Relaxed surfaces of Ge2Cu6Co31Pt9 (P3m1)

Miller indices refer to the conventional cell with roughly a = 5.2 Å, c = 24.8 Å. A slab's termination, or an adsorbate's site, needn't be the most stable one. Unless it was free, the lattice is the bulk crystal's, which may come from another functional.

A (0001) slab (31 Co, 6 Cu, 2 Ge and 9 Pt atoms, net moment 61.2 μB), relaxed in r2SCAN with the first 32 atoms held:
48
Lattice="5.1708 0 0 -2.5854 4.478 0 0 0 36.9379" pbc="T T F"
Co 1.249 0.721 11.162
Co 3.922 0.721 11.162
Pt 0 2.985 11.22
Co 2.585 3.036 11.162
Pt 2.585 1.493 13.245
Co 0 1.407 13.281
Co -1.367 3.775 13.281
Co 1.367 3.775 13.281
Co 1.224 0.707 15.323
Co 3.947 0.707 15.323
Pt 0 2.985 15.324
Co 2.585 3.065 15.323
Co 0 1.406 17.388
Pt 2.585 1.493 17.385
Co -1.367 3.775 17.388
Co 1.367 3.775 17.388
Co 1.219 0.704 19.449
Co 3.952 0.704 19.449
Pt 0 2.985 19.446
Co 2.585 3.071 19.449
Co 0 1.411 21.511
Pt 2.585 1.493 21.508
Co -1.363 3.773 21.511
Co 1.363 3.773 21.511
Co 1.216 0.702 23.564
Co 3.955 0.702 23.564
Pt 0 2.985 23.585
Co 2.585 3.074 23.564
Co 0 1.409 25.645
Pt 2.585 1.493 25.611
Co -1.365 3.774 25.645
Co 1.365 3.774 25.645
Ge 0 2.985 7.083
Cu 1.302 0.751 7.152
Cu 3.869 0.751 7.152
Cu 2.585 2.975 7.152
Co 0 1.456 9.187
Co -1.324 3.75 9.187
Co 1.324 3.75 9.187
Co 2.585 1.493 9.251
Co 1.242 0.717 27.666
Co 3.929 0.717 27.666
Pt 0 2.985 27.681
Co 2.585 3.044 27.666
Cu 0 1.465 29.799
Ge 2.585 1.493 29.804
Cu -1.317 3.746 29.799
Cu 1.317 3.746 29.799

A (0001) slab with C added as an adsorbate (1 C, 31 Co, 6 Cu, 2 Ge and 9 Pt atoms, net moment 61 μB), relaxed in r2SCAN with the first 40 atoms held:
49
Lattice="5.1708 0 0 -2.5854 4.478 0 0 0 36.9379" pbc="T T F"
Ge 0 2.985 5.833
Cu 1.302 0.751 5.902
Cu 3.869 0.751 5.902
Cu 2.585 2.975 5.902
Co 0 1.456 7.937
Co -1.324 3.75 7.937
Co 1.324 3.75 7.937
Co 2.585 1.493 8.001
Co 1.249 0.721 9.912
Co 3.922 0.721 9.912
Co 2.585 3.036 9.912
Pt 0 2.985 9.97
Co 0 1.407 12.031
Pt 2.585 1.493 11.995
Co -1.367 3.775 12.031
Co 1.367 3.775 12.031
Co 1.224 0.707 14.073
Co 3.947 0.707 14.073
Pt 0 2.985 14.074
Co 2.585 3.065 14.073
Co 0 1.406 16.138
Pt 2.585 1.493 16.135
Co -1.367 3.775 16.138
Co 1.367 3.775 16.138
Co 1.219 0.704 18.199
Co 3.952 0.704 18.199
Pt 0 2.985 18.196
Co 2.585 3.071 18.199
Co 0 1.411 20.261
Pt 2.585 1.493 20.258
Co -1.363 3.773 20.261
Co 1.363 3.773 20.261
Co 1.216 0.702 22.314
Co 3.955 0.702 22.314
Pt 0 2.985 22.335
Co 2.585 3.074 22.314
Co 0 1.409 24.395
Pt 2.585 1.493 24.361
Co -1.365 3.774 24.395
Co 1.365 3.774 24.395
Co 1.233 0.712 26.398
Co 3.933 0.734 26.404
Co 2.602 3.039 26.404
Pt 0.003 2.987 26.455
Ge 2.412 1.392 28.476
Cu 1.375 3.779 28.505
Cu 0.042 1.469 28.657
Cu -1.292 3.78 28.657
C 3.741 2.16 29.561

A (0001) slab with C added as an adsorbate (1 C, 31 Co, 6 Cu, 2 Ge and 9 Pt atoms, net moment 60.7 μB), relaxed in r2SCAN with the first 40 atoms held:
49
Lattice="5.1708 0 0 -2.5854 4.478 0 0 0 36.9379" pbc="T T F"
Ge 0 2.985 5.833
Cu 1.302 0.751 5.902
Cu 3.869 0.751 5.902
Cu 2.585 2.975 5.902
Co 0 1.456 7.937
Co -1.324 3.75 7.937
Co 1.324 3.75 7.937
Co 2.585 1.493 8.001
Co 1.249 0.721 9.912
Co 3.922 0.721 9.912
Co 2.585 3.036 9.912
Pt 0 2.985 9.97
Co 0 1.407 12.031
Pt 2.585 1.493 11.995
Co -1.367 3.775 12.031
Co 1.367 3.775 12.031
Co 1.224 0.707 14.073
Co 3.947 0.707 14.073
Pt 0 2.985 14.074
Co 2.585 3.065 14.073
Co 0 1.406 16.138
Pt 2.585 1.493 16.135
Co -1.367 3.775 16.138
Co 1.367 3.775 16.138
Co 1.219 0.704 18.199
Co 3.952 0.704 18.199
Pt 0 2.985 18.196
Co 2.585 3.071 18.199
Co 0 1.411 20.261
Pt 2.585 1.493 20.258
Co -1.363 3.773 20.261
Co 1.363 3.773 20.261
Co 1.216 0.702 22.314
Co 3.955 0.702 22.314
Pt 0 2.985 22.335
Co 2.585 3.074 22.314
Co 0 1.409 24.395
Pt 2.585 1.493 24.361
Co -1.365 3.774 24.395
Co 1.365 3.774 24.395
Co 1.26 0.727 26.442
Co 3.937 0.72 26.409
Pt 0.001 2.986 26.412
Co 2.592 3.049 26.409
Ge 2.796 1.614 28.49
Cu 1.27 3.718 28.524
Cu -0.029 1.472 28.65
Cu -1.325 3.717 28.65
C 1.468 0.847 29.555

A (0001) slab with C added as an adsorbate (1 C, 31 Co, 6 Cu, 2 Ge and 9 Pt atoms, net moment 60.7 μB), relaxed in r2SCAN with the first 40 atoms held:
49
Lattice="5.1708 0 0 -2.5854 4.478 0 0 0 36.9379" pbc="T T F"
Cu 0 1.465 5.889
Ge 2.585 1.493 5.884
Cu -1.317 3.746 5.889
Cu 1.317 3.746 5.889
Co 1.242 0.717 8.022
Co 3.929 0.717 8.022
Pt 0 2.985 8.007
Co 2.585 3.044 8.022
Co 0 1.409 10.042
Co -1.365 3.774 10.042
Co 1.365 3.774 10.042
Pt 2.585 1.493 10.077
Co 1.216 0.702 12.124
Co 3.955 0.702 12.124
Pt 0 2.985 12.102
Co 2.585 3.074 12.124
Co 0 1.411 14.177
Pt 2.585 1.493 14.18
Co -1.363 3.773 14.177
Co 1.363 3.773 14.177
Co 1.219 0.704 16.239
Co 3.952 0.704 16.239
Pt 0 2.985 16.242
Co 2.585 3.071 16.239
Co 0 1.406 18.3
Pt 2.585 1.493 18.303
Co -1.367 3.775 18.3
Co 1.367 3.775 18.3
Co 1.224 0.707 20.365
Co 3.947 0.707 20.365
Pt 0 2.985 20.363
Co 2.585 3.065 20.365
Co 0 1.407 22.407
Pt 2.585 1.493 22.443
Co -1.367 3.775 22.407
Co 1.367 3.775 22.407
Co 1.249 0.721 24.525
Co 3.922 0.721 24.525
Pt 0 2.985 24.468
Co 2.585 3.036 24.525
Co 2.652 1.531 26.409
Co 0.015 1.453 26.488
Co 1.317 3.746 26.521
Co -1.32 3.765 26.488
Cu 1.428 0.824 28.479
Ge -0.181 2.881 28.517
Cu 3.958 0.784 28.647
Cu 2.658 3.036 28.647
C 1.156 3.653 29.555

A (0001) slab with CH3 added as an adsorbate (1 C, 31 Co, 6 Cu, 2 Ge, 3 H and 9 Pt atoms, net moment 60.4 μB), relaxed in r2SCAN with the first 40 atoms held:
52
Lattice="5.1708 0 0 -2.5854 4.478 0 0 0 36.9379" pbc="T T F"
Cu 0 1.465 5.889
Ge 2.585 1.493 5.884
Cu -1.317 3.746 5.889
Cu 1.317 3.746 5.889
Co 1.242 0.717 8.022
Co 3.929 0.717 8.022
Pt 0 2.985 8.007
Co 2.585 3.044 8.022
Co 0 1.409 10.042
Co -1.365 3.774 10.042
Co 1.365 3.774 10.042
Pt 2.585 1.493 10.077
Co 1.216 0.702 12.124
Co 3.955 0.702 12.124
Pt 0 2.985 12.102
Co 2.585 3.074 12.124
Co 0 1.411 14.177
Pt 2.585 1.493 14.18
Co -1.363 3.773 14.177
Co 1.363 3.773 14.177
Co 1.219 0.704 16.239
Co 3.952 0.704 16.239
Pt 0 2.985 16.242
Co 2.585 3.071 16.239
Co 0 1.406 18.3
Pt 2.585 1.493 18.303
Co -1.367 3.775 18.3
Co 1.367 3.775 18.3
Co 1.224 0.707 20.365
Co 3.947 0.707 20.365
Pt 0 2.985 20.363
Co 2.585 3.065 20.365
Co 0 1.407 22.407
Pt 2.585 1.493 22.443
Co -1.367 3.775 22.407
Co 1.367 3.775 22.407
Co 1.249 0.721 24.525
Co 3.922 0.721 24.525
Pt 0 2.985 24.468
Co 2.585 3.036 24.525
Co 2.587 1.493 26.39
Co 0.001 1.445 26.514
Co -1.334 3.757 26.514
Co 1.336 3.757 26.514
Ge 0.003 2.987 28.458
Cu 1.328 0.768 28.591
Cu 3.85 0.767 28.591
Cu 2.588 2.949 28.592
C 2.586 1.499 30.279
H 1.707 0.993 30.704
H 3.463 0.991 30.704
H 2.587 2.513 30.704

A (0001) slab with CH3 added as an adsorbate (1 C, 31 Co, 6 Cu, 2 Ge, 3 H and 9 Pt atoms, net moment 60.6 μB), relaxed in r2SCAN with the first 40 atoms held:
52
Lattice="5.1708 0 0 -2.5854 4.478 0 0 0 36.9379" pbc="T T F"
Ge 0 2.985 5.833
Cu 1.302 0.751 5.902
Cu 3.869 0.751 5.902
Cu 2.585 2.975 5.902
Co 0 1.456 7.937
Co -1.324 3.75 7.937
Co 1.324 3.75 7.937
Co 2.585 1.493 8.001
Co 1.249 0.721 9.912
Co 3.922 0.721 9.912
Co 2.585 3.036 9.912
Pt 0 2.985 9.97
Co 0 1.407 12.031
Pt 2.585 1.493 11.995
Co -1.367 3.775 12.031
Co 1.367 3.775 12.031
Co 1.224 0.707 14.073
Co 3.947 0.707 14.073
Pt 0 2.985 14.074
Co 2.585 3.065 14.073
Co 0 1.406 16.138
Pt 2.585 1.493 16.135
Co -1.367 3.775 16.138
Co 1.367 3.775 16.138
Co 1.219 0.704 18.199
Co 3.952 0.704 18.199
Pt 0 2.985 18.196
Co 2.585 3.071 18.199
Co 0 1.411 20.261
Pt 2.585 1.493 20.258
Co -1.363 3.773 20.261
Co 1.363 3.773 20.261
Co 1.216 0.702 22.314
Co 3.955 0.702 22.314
Pt 0 2.985 22.335
Co 2.585 3.074 22.314
Co 0 1.409 24.395
Pt 2.585 1.493 24.361
Co -1.365 3.774 24.395
Co 1.365 3.774 24.395
Co 1.223 0.706 26.431
Co 3.946 0.706 26.432
Pt -0.001 2.985 26.397
Co 2.584 3.064 26.432
Ge 2.584 1.492 28.398
Cu -0.003 1.497 28.602
Cu -1.29 3.727 28.602
Cu 1.283 3.726 28.603
C -0.001 2.985 30.257
H -0.001 1.97 30.682
H -0.88 3.492 30.682
H 0.877 3.492 30.684

A (0001) slab with CH3 added as an adsorbate (1 C, 31 Co, 6 Cu, 2 Ge, 3 H and 9 Pt atoms, net moment 60.5 μB), relaxed in r2SCAN with the first 40 atoms held:
52
Lattice="5.1708 0 0 -2.5854 4.478 0 0 0 36.9379" pbc="T T F"
Ge 0 2.985 5.833
Cu 1.302 0.751 5.902
Cu 3.869 0.751 5.902
Cu 2.585 2.975 5.902
Co 0 1.456 7.937
Co -1.324 3.75 7.937
Co 1.324 3.75 7.937
Co 2.585 1.493 8.001
Co 1.249 0.721 9.912
Co 3.922 0.721 9.912
Co 2.585 3.036 9.912
Pt 0 2.985 9.97
Co 0 1.407 12.031
Pt 2.585 1.493 11.995
Co -1.367 3.775 12.031
Co 1.367 3.775 12.031
Co 1.224 0.707 14.073
Co 3.947 0.707 14.073
Pt 0 2.985 14.074
Co 2.585 3.065 14.073
Co 0 1.406 16.138
Pt 2.585 1.493 16.135
Co -1.367 3.775 16.138
Co 1.367 3.775 16.138
Co 1.219 0.704 18.199
Co 3.952 0.704 18.199
Pt 0 2.985 18.196
Co 2.585 3.071 18.199
Co 0 1.411 20.261
Pt 2.585 1.493 20.258
Co -1.363 3.773 20.261
Co 1.363 3.773 20.261
Co 1.216 0.702 22.314
Co 3.955 0.702 22.314
Pt 0 2.985 22.335
Co 2.585 3.074 22.314
Co 0 1.409 24.395
Pt 2.585 1.493 24.361
Co -1.365 3.774 24.395
Co 1.365 3.774 24.395
Co 1.23 0.711 26.382
Co 3.941 0.711 26.382
Co 2.586 3.059 26.381
Pt 0 2.987 26.528
Ge 2.584 1.493 28.386
Cu -0.001 1.444 28.619
Cu -1.337 3.757 28.62
Cu 1.336 3.757 28.62
C 2.582 4.477 30.312
H -0.004 1.013 30.736
H -1.71 3.969 30.735
H 1.704 3.969 30.736
